Relaxed structures from a DFT study of Ti(cyclo[CCHCHCHCH]) adsorbed on N/Ti-terminated TiN(100)

They can include metastable forms and reference structures, such as a clean host or a free molecule. Learned potentials proposed many of the starting structures, and made any amorphous part.

A slab (C5H4N48Ti49, net moment 1.9 μB), relaxed in rev-vdW-DF2 with the first 48 atoms held:
106
Lattice="10.7848 0 0 -4.148 9.9552 0 0 0 25" pbc="T T F"
N 0.01 0 6
Ti 2.084 0.415 6
N 4.158 0.83 6
Ti 6.232 1.244 6
N 8.306 1.659 6
Ti -0.405 2.074 6
N 1.669 2.489 6
Ti 3.743 2.904 6
N 5.817 3.318 6
Ti 7.891 3.733 6
N -0.82 4.148 6
Ti 1.254 4.563 6
N 3.328 4.978 6
Ti 5.402 5.392 6
N 7.476 5.807 6
Ti -1.234 6.222 6
N 0.84 6.637 6
Ti 2.914 7.052 6
N 4.988 7.466 6
Ti 7.062 7.881 6
N -1.649 8.296 6
Ti 0.425 8.711 6
N 2.499 9.126 6
Ti 4.573 9.54 6
Ti 0.01 0 8.115
N 2.084 0.415 8.115
Ti 4.158 0.83 8.115
N 6.232 1.244 8.115
Ti 8.306 1.659 8.115
N -0.405 2.074 8.115
Ti 1.669 2.489 8.115
N 3.743 2.904 8.115
Ti 5.817 3.318 8.115
N 7.891 3.733 8.115
Ti -0.82 4.148 8.115
N 1.254 4.563 8.115
Ti 3.328 4.978 8.115
N 5.402 5.392 8.115
Ti 7.476 5.807 8.115
N -1.234 6.222 8.115
Ti 0.84 6.637 8.115
N 2.914 7.052 8.115
Ti 4.988 7.466 8.115
N 7.062 7.881 8.115
Ti -1.649 8.296 8.115
N 0.425 8.711 8.115
Ti 2.499 9.126 8.115
N 4.573 9.54 8.115
Ti 2.082 0.417 10.212
N 4.161 0.829 10.243
Ti 6.245 1.213 10.226
Ti -0.406 2.064 10.226
N 1.67 2.49 10.24
Ti 3.742 2.895 10.214
N 5.816 3.314 10.241
Ti 7.894 3.733 10.217
N -0.819 4.149 10.239
Ti 1.253 4.56 10.212
N 3.327 4.981 10.24
Ti 5.405 5.404 10.215
N 7.477 5.81 10.238
Ti -1.239 6.22 10.213
N 0.84 6.637 10.243
Ti 2.917 7.086 10.223
Ti 7.042 7.89 10.224
N -1.645 8.296 10.242
Ti 0.458 8.721 10.223
N 2.5 9.127 10.25
N -4.143 9.953 10.247
N 8.306 1.659 10.256
N 4.986 7.47 10.256
Ti 4.553 9.535 10.334
Ti 4.15 0.84 12.234
Ti 1.674 2.504 12.236
Ti 5.802 3.329 12.225
Ti -0.805 4.153 12.233
Ti 3.315 4.964 12.225
Ti 7.49 5.813 12.232
Ti 0.836 6.626 12.233
Ti -1.638 8.284 12.23
Ti 0.1 0.018 12.284
Ti 8.289 1.733 12.28
Ti 4.995 7.394 12.282
N 2.101 0.419 12.383
N 6.22 1.264 12.36
N -0.392 2.094 12.385
N 3.745 2.907 12.381
N 7.891 3.741 12.387
N 1.256 4.564 12.384
N 5.401 5.386 12.388
N -1.232 6.223 12.38
N 2.905 7.03 12.361
N 7.081 7.871 12.385
N 0.399 8.704 12.357
Ti 2.43 9.111 12.449
N 4.59 9.546 12.391
Ti 4.726 9.579 14.347
C 2.602 9.155 14.62
H 6.608 1.404 15.078
H 3.325 7.078 15.122
C 6.993 0.424 15.356
C 3.297 8.136 15.379
C 7.828 0.16 16.476
C 3.96 8.726 16.491
H 8.199 0.889 17.196
H 4.581 8.212 17.224

A slab (C5H4N48Ti49, net moment 1 μB), relaxed in rev-vdW-DF2 with the first 48 atoms held:
106
Lattice="10.7848 0 0 -4.148 9.9552 0 0 0 25" pbc="T T F"
N 0.01 0 6
Ti 2.084 0.415 6
N 4.158 0.83 6
Ti 6.232 1.244 6
N 8.306 1.659 6
Ti -0.405 2.074 6
N 1.669 2.489 6
Ti 3.743 2.904 6
N 5.817 3.318 6
Ti 7.891 3.733 6
N -0.82 4.148 6
Ti 1.254 4.563 6
N 3.328 4.978 6
Ti 5.402 5.392 6
N 7.476 5.807 6
Ti -1.234 6.222 6
N 0.84 6.637 6
Ti 2.914 7.052 6
N 4.988 7.466 6
Ti 7.062 7.881 6
N -1.649 8.296 6
Ti 0.425 8.711 6
N 2.499 9.126 6
Ti 4.573 9.54 6
Ti 0.01 0 8.115
N 2.084 0.415 8.115
Ti 4.158 0.83 8.115
N 6.232 1.244 8.115
Ti 8.306 1.659 8.115
N -0.405 2.074 8.115
Ti 1.669 2.489 8.115
N 3.743 2.904 8.115
Ti 5.817 3.318 8.115
N 7.891 3.733 8.115
Ti -0.82 4.148 8.115
N 1.254 4.563 8.115
Ti 3.328 4.978 8.115
N 5.402 5.392 8.115
Ti 7.476 5.807 8.115
N -1.234 6.222 8.115
Ti 0.84 6.637 8.115
N 2.914 7.052 8.115
Ti 4.988 7.466 8.115
N 7.062 7.881 8.115
Ti -1.649 8.296 8.115
N 0.425 8.711 8.115
Ti 2.499 9.126 8.115
N 4.573 9.54 8.115
Ti 2.108 0.401 10.221
Ti 6.229 1.23 10.21
N 8.31 1.665 10.244
Ti -0.401 2.068 10.207
N 1.671 2.478 10.235
Ti 3.738 2.901 10.226
N 5.81 3.325 10.236
Ti 7.884 3.735 10.207
N -0.826 4.138 10.232
Ti 1.257 4.552 10.203
Ti 5.38 5.409 10.221
N 7.465 5.804 10.235
Ti -1.245 6.22 10.202
N 0.834 6.629 10.216
Ti 7.061 7.876 10.225
N 2.505 9.135 10.228
Ti 4.56 9.533 10.21
N -4.13 9.951 10.236
N 4.165 0.823 10.255
N 3.32 4.986 10.262
Ti 2.888 7.088 10.313
N 4.978 7.471 10.256
N -1.639 8.291 10.262
Ti 0.467 8.701 10.313
Ti 0.023 0.006 12.224
Ti 8.334 1.702 12.242
Ti 1.655 2.473 12.229
Ti 5.817 3.334 12.223
Ti -0.85 4.103 12.223
Ti 7.466 5.788 12.229
Ti 0.736 6.479 12.214
Ti 4.145 0.864 12.254
N 6.218 1.321 12.314
Ti 3.325 4.943 12.263
Ti 5.023 7.467 12.255
Ti -1.682 8.279 12.262
Ti 2.632 9.322 12.346
N 4.65 9.557 12.317
N 2.105 0.396 12.396
N -0.398 2.062 12.383
N 3.737 2.904 12.393
N 7.876 3.735 12.383
N 1.233 4.511 12.366
N 5.377 5.405 12.395
N -1.274 6.183 12.366
N 7.063 7.875 12.392
N 2.833 7.089 12.538
N 0.486 8.653 12.531
Ti 1.641 7.88 14.148
C 2.81 9.623 14.559
H 4.977 0.657 15.009
H 4.442 8.151 15.084
C 3.466 8.583 15.32
C 1.58 9.864 15.279
C 1.443 8.933 16.343
C 2.619 8.135 16.369
H 0.607 8.848 17.037
H 2.825 7.342 17.087
